Relaxed surfaces of Cd3TeI4 (I-4m2)

Miller indices refer to the conventional cell with roughly a = 4.4 Å, c = 31.3 Å. A slab's termination, or an adsorbate's site, needn't be the most stable one. Unless it was free, the lattice is the bulk crystal's, which may come from another functional.

A (001) slab (3 Cd, 4 I and 1 Te atoms), relaxed in r2SCAN+rVV10 with the first 2 atoms held:
8
Lattice="4.4565 0 0 0 4.4565 0 0 0 27.4699" pbc="T T F"
I 2.228 0 13.449
Cd 0 0 15.176
I 2.228 0 7.171
Cd 0 0 8.89
I 0 2.228 10.606
Te 0 2.228 16.865
Cd 2.228 2.228 18.554
I 2.228 0 20.285

A (1 1 10) slab (15 Cd, 20 I and 5 Te atoms), relaxed in r2SCAN+rVV10:
40
Lattice="6.3024 0 0 0 22.399 0 0 0 23.6642" pbc="T T F"
Te 4.616 15.999 6.856
I 4.814 11.336 7.209
I 4.84 20.624 7.277
I 4.802 7.144 7.402
I 4.863 2.367 7.452
Cd 5.918 13.835 7.833
Cd 5.862 18.239 7.872
Cd 5.802 4.84 8.23
Cd 3.286 15.974 9.312
I 1.632 8.959 9.411
I 1.609 0.029 9.51
Cd 3.212 11.241 9.546
Te 1.713 13.643 9.592
I 1.709 18.281 9.646
Cd 3.152 2.302 9.705
I 1.789 4.782 9.806
I 4.793 20.298 11.689
Cd 0.05 0.233 11.832
Cd 0.113 9.102 11.758
Te 4.829 11.432 11.832
I 4.797 16.061 11.753
I 4.797 6.803 11.911
Cd 0.113 13.763 11.906
I 4.793 2.567 11.975
I 1.789 18.082 13.859
I 1.709 4.583 14.018
Cd 3.152 20.563 13.96
Te 1.713 9.221 14.072
Cd 3.212 11.623 14.118
I 1.609 0.436 14.154
I 1.632 13.905 14.253
Cd 3.286 6.89 14.353
Cd 5.802 18.024 15.434
Cd 5.862 4.625 15.793
Cd 5.918 9.03 15.831
I 4.863 20.497 16.213
I 4.802 15.72 16.262
I 4.84 2.241 16.387
I 4.814 11.528 16.456
Te 4.616 6.866 16.808

A (118) slab (15 Cd, 20 I and 5 Te atoms), relaxed in r2SCAN+rVV10 with the first 14 atoms held:
40
Lattice="6.3024 0 0 3.1512 20.3063 0 0 0 26.0195" pbc="T T F"
Te 4.727 7.219 11.067
Cd 6.302 4.917 11.254
I 4.727 2.585 11.418
I 7.878 18.716 12.131
Cd 3.151 16.394 12.302
I 7.878 14.072 12.473
I 1.576 9.897 13.187
Cd 3.151 7.565 13.351
Te 1.576 5.263 13.538
Cd 3.151 2.961 13.725
I 1.576 0.629 13.888
I 4.727 16.76 14.602
Cd 6.302 14.438 14.773
I 4.727 12.116 14.944
I 4.787 2.522 7.043
I 7.959 18.043 7.661
Cd 5.725 0.297 8.115
I 7.932 13.917 8.077
Te 7.611 9.334 8.265
I 1.603 4.652 8.952
Cd 2.637 11.631 9.008
Cd 2.636 7.214 9.28
I 1.728 0.387 9.689
Cd 6.237 18.213 9.9
I 4.698 15.934 10.011
Cd 6.366 9.522 10.769
I 4.771 11.853 10.781
I 4.688 7.939 15.683
Cd 6.249 5.65 15.799
Te 4.797 3.229 15.98
Cd 6.407 0.914 16.323
I 7.936 18.912 16.284
Cd 2.545 12.197 16.668
I 7.934 14.761 17.033
Cd 2.68 3.212 17.73
I 1.553 9.964 17.663
I 1.601 5.769 18.102
Cd 5.807 19.109 18.077
Te 1.356 1.118 18.816
I 4.847 16.8 18.981

A (116) slab (12 Cd, 16 I and 4 Te atoms), relaxed in r2SCAN+rVV10:
32
Lattice="6.3024 0 0 0 18.5158 0 0 0 24.4402" pbc="T T F"
I 4.93 5.945 7.071
I 1.702 12.976 7.607
Te 4.639 1.27 7.688
Cd 5.855 3.698 8.15
I 1.749 8.262 8.714
Cd 2.66 10.852 8.854
I 4.848 15.327 9.064
Cd 5.948 17.898 9.133
I 1.725 4.148 9.856
Cd 3.281 1.812 10.062
I 4.953 11.212 10.401
Cd 6.288 8.77 10.841
Te 1.714 18.141 10.923
Cd 3.237 15.777 11.308
I 4.764 6.529 11.409
I 1.634 13.611 12.018
I 4.785 2.504 12.422
I 1.613 9.587 13.031
Cd 0.086 0.338 13.132
Te 4.865 16.491 13.517
Cd 3.137 7.346 13.599
I 1.802 4.903 14.039
Cd 0.13 14.304 14.378
I 4.876 11.967 14.585
Cd 2.797 16.733 15.307
I 1.697 0.789 15.376
Cd 5.811 5.263 15.586
I 4.9 7.854 15.726
Cd 2.704 12.417 16.29
I 4.853 3.14 16.833
Te 1.488 14.846 16.752
I 1.779 10.171 17.369
